Relaxed structures: Pmn21 WTe2(001) on Fm-3m Ag(110)

6 cells of WTe2(001) on 11 of Ag(110), with [3-10] along [3-34]; the film is strained by +1.1% and −2.6% in the plane and +1.4% along its normal. The learned potential PET-MAD placed the film on the substrate, for up to three pairs of terminations. DFT then relaxed up to 6 Å on each side of the interface, with the rest of the substrate held and the rest of the film rigid, and the same atoms of each slab alone.

The interface (88 Ag, 48 Te and 24 W atoms), relaxed in r2SCAN+rVV10:
160
Lattice="-8.6606 8.1653 0 -11.5475 -4.0827 0 0 0 38.4" pbc="T T F"
Ag -12.99 -2.04 7.36
Ag -10.104 -2.04 7.36
Ag -7.217 -2.04 7.36
Ag -15.877 2.042 7.36
Ag -12.99 2.042 7.36
Ag -10.104 2.042 7.36
Ag -7.217 2.042 7.36
Ag -4.33 2.042 7.36
Ag -12.99 6.125 7.36
Ag -10.104 6.125 7.36
Ag -7.217 6.125 7.36
Ag -11.545 -4.082 8.683
Ag -14.432 0.001 8.683
Ag -11.545 0.001 8.683
Ag -8.658 0.001 8.683
Ag -5.771 0.001 8.683
Ag -2.884 0.001 8.683
Ag -17.319 4.084 8.683
Ag -14.432 4.084 8.683
Ag -11.545 4.084 8.683
Ag -8.658 4.084 8.683
Ag -5.771 4.084 8.683
Ag -12.986 -2.04 10.184
Ag -10.1 -2.04 10.184
Ag -7.213 -2.04 10.184
Ag -15.873 2.042 10.184
Ag -12.986 2.042 10.184
Ag -10.1 2.042 10.184
Ag -7.213 2.042 10.184
Ag -4.326 2.042 10.184
Ag -12.987 6.125 10.184
Ag -10.1 6.125 10.184
Ag -7.213 6.125 10.184
Ag -11.547 -4.082 11.607
Ag -14.434 0.001 11.607
Ag -11.547 0.001 11.607
Ag -8.66 0.001 11.607
Ag -5.773 0.001 11.607
Ag -2.886 0.001 11.607
Ag -17.32 4.083 11.607
Ag -14.434 4.083 11.607
Ag -11.547 4.083 11.607
Ag -8.66 4.083 11.607
Ag -5.773 4.083 11.607
Ag -12.989 2.049 13.017
Ag -10.103 2.032 13.025
Ag -7.224 2.021 13.039
Ag -4.339 2.013 13.043
Ag -15.875 2.067 13.039
Ag -12.99 -2.071 13.052
Ag -10.102 -2.057 13.063
Ag -7.218 -2.038 13.063
Ag -12.989 6.147 13.057
Ag -10.095 6.155 13.054
Ag -7.208 6.155 13.052
Ag -14.43 -0.019 14.416
Ag -11.546 4.117 14.435
Ag -8.659 4.107 14.443
Ag -5.771 4.085 14.437
Ag -11.546 -0.039 14.463
Ag -8.665 -0.044 14.513
Ag -5.782 -0.031 14.537
Ag -2.883 -0.006 14.538
Ag -17.313 4.124 14.54
Ag -14.431 4.128 14.495
Ag -11.535 -4.066 14.55
Ag -13.001 2.049 15.845
Ag -10.094 2.029 15.854
Ag -7.205 2.025 15.887
Ag -4.314 2.02 15.922
Ag -15.892 2.066 15.893
Ag -7.217 6.151 15.945
Ag -12.959 -2.073 15.991
Ag -10.083 -2.065 16.048
Ag -7.217 -2.029 16.05
Ag -13.007 6.163 16.017
Ag -10.108 6.159 15.978
Ag -14.414 0.055 17.152
Ag -11.549 0.101 17.248
Ag -11.565 3.995 17.183
Ag -8.672 4.035 17.205
Ag -5.774 4.074 17.199
Ag -14.408 3.989 17.327
Ag -2.884 0.038 17.414
Ag -8.683 0.14 17.374
Ag -5.797 0.119 17.437
Ag -17.264 3.976 17.448
Ag -8.621 8.111 17.451
Te -8.743 -1.894 19.568
Te -3.942 3.509 19.626
Te -10.698 4.933 19.63
Te -12.118 -1.16 19.716
Te -7.317 4.302 19.734
Te -14.053 5.665 19.666
Te -9.731 1.464 20.208
Te -13.133 2.176 20.239
Te -16.463 2.845 20.208
Te -3.006 0.104 20.256
Te -6.391 0.816 20.265
Te -8.33 7.64 20.287
W -7.018 -1.58 21.621
W -10.218 -0.944 21.619
W -13.76 -0.199 21.648
W -5.389 4.522 21.633
W -8.982 5.248 21.649
W -12.215 5.871 21.632
W -12.63 -2.723 21.835
W -4.331 1.98 21.808
W -7.812 2.72 21.82
W -11.079 3.35 21.796
W -14.502 4.084 21.816
W -17.78 4.716 21.793
Te -4.948 -0.41 23.192
Te -8.312 0.306 23.221
Te -11.671 0.936 23.166
Te -15.05 1.676 23.244
Te -6.866 6.381 23.164
Te -10.26 7.114 23.251
Te -10.738 -2.5 23.765
Te -2.588 2.324 23.845
Te -5.937 2.964 23.765
Te -9.326 3.671 23.828
Te -12.665 4.295 23.785
Te -16.04 5.025 23.824
Te -6.723 -0.522 26.878
Te -10.091 0.159 26.878
Te -13.459 0.839 26.878
Te -16.827 1.52 26.878
Te -8.648 6.283 26.878
Te -12.016 6.963 26.878
Te -12.493 -2.549 27.49
Te -4.314 2.214 27.49
Te -7.681 2.895 27.49
Te -11.05 3.575 27.49
Te -14.418 4.256 27.49
Te -17.786 4.936 27.49
W -5.162 -1.498 28.866
W -8.53 -0.818 28.866
W -11.898 -0.137 28.866
W -15.266 0.543 28.866
W -7.087 5.306 28.866
W -10.455 5.986 28.866
W -2.947 0.346 29.071
W -6.315 1.026 29.071
W -9.683 1.707 29.071
W -13.051 2.387 29.071
W -16.419 3.068 29.071
W -19.787 3.748 29.071
Te -10.534 -2.014 30.457
Te -13.902 -1.334 30.457
Te -5.723 3.429 30.457
Te -9.091 4.11 30.457
Te -12.459 4.79 30.457
Te -15.827 5.471 30.457
Te -4.753 0.045 31.056
Te -8.121 0.725 31.056
Te -11.489 1.406 31.056
Te -14.857 2.086 31.056
Te -18.225 2.767 31.056
Te -10.045 7.53 31.056

The strained slab of Pmn21 WTe2(001) alone (48 Te and 24 W atoms), relaxed in r2SCAN+rVV10:
72
Lattice="-8.6606 8.1653 0 -11.5475 -4.0827 0 0 0 25.6" pbc="T T F"
Te -8.777 -1.917 7.096
Te -12.145 -1.236 7.096
Te -3.965 3.527 7.096
Te -7.334 4.208 7.096
Te -10.701 4.888 7.096
Te -14.07 5.568 7.097
Te -3.033 0.08 7.7
Te -6.401 0.761 7.701
Te -9.769 1.441 7.7
Te -13.137 2.122 7.7
Te -16.506 2.802 7.699
Te -8.326 7.565 7.702
W -6.971 -1.644 9.078
W -10.339 -0.964 9.078
W -13.706 -0.283 9.078
W -5.528 4.48 9.078
W -8.896 5.16 9.078
W -12.263 5.84 9.078
W -12.555 -2.807 9.277
W -4.373 1.955 9.278
W -7.742 2.636 9.278
W -11.109 3.316 9.278
W -14.48 3.996 9.278
W -17.844 4.677 9.278
Te -4.944 -0.45 10.649
Te -8.312 0.23 10.649
Te -11.68 0.91 10.649
Te -15.049 1.591 10.649
Te -6.868 6.354 10.649
Te -10.238 7.035 10.649
Te -10.75 -2.54 11.262
Te -2.57 2.225 11.264
Te -5.938 2.905 11.263
Te -9.306 3.585 11.264
Te -12.674 4.265 11.263
Te -16.041 4.947 11.265
Te -6.752 -0.672 14.324
Te -10.12 0.009 14.324
Te -13.488 0.689 14.324
Te -16.856 1.369 14.324
Te -8.677 6.133 14.324
Te -12.045 6.813 14.324
Te -12.522 -2.699 14.937
Te -4.343 2.064 14.937
Te -7.711 2.745 14.937
Te -11.079 3.425 14.937
Te -14.447 4.105 14.937
Te -17.815 4.786 14.937
W -5.192 -1.649 16.312
W -8.56 -0.968 16.312
W -11.928 -0.288 16.312
W -15.296 0.393 16.312
W -7.116 5.156 16.312
W -10.484 5.836 16.312
W -2.977 0.195 16.517
W -6.345 0.876 16.517
W -9.713 1.556 16.517
W -13.081 2.237 16.517
W -16.449 2.917 16.517
W -8.269 7.68 16.517
Te -10.563 -2.164 17.903
Te -13.931 -1.484 17.903
Te -5.752 3.279 17.903
Te -9.12 3.96 17.903
Te -12.488 4.64 17.903
Te -15.856 5.32 17.903
Te -4.782 -0.105 18.503
Te -8.15 0.575 18.503
Te -11.518 1.256 18.503
Te -14.886 1.936 18.503
Te -18.254 2.616 18.503
Te -10.075 7.38 18.503
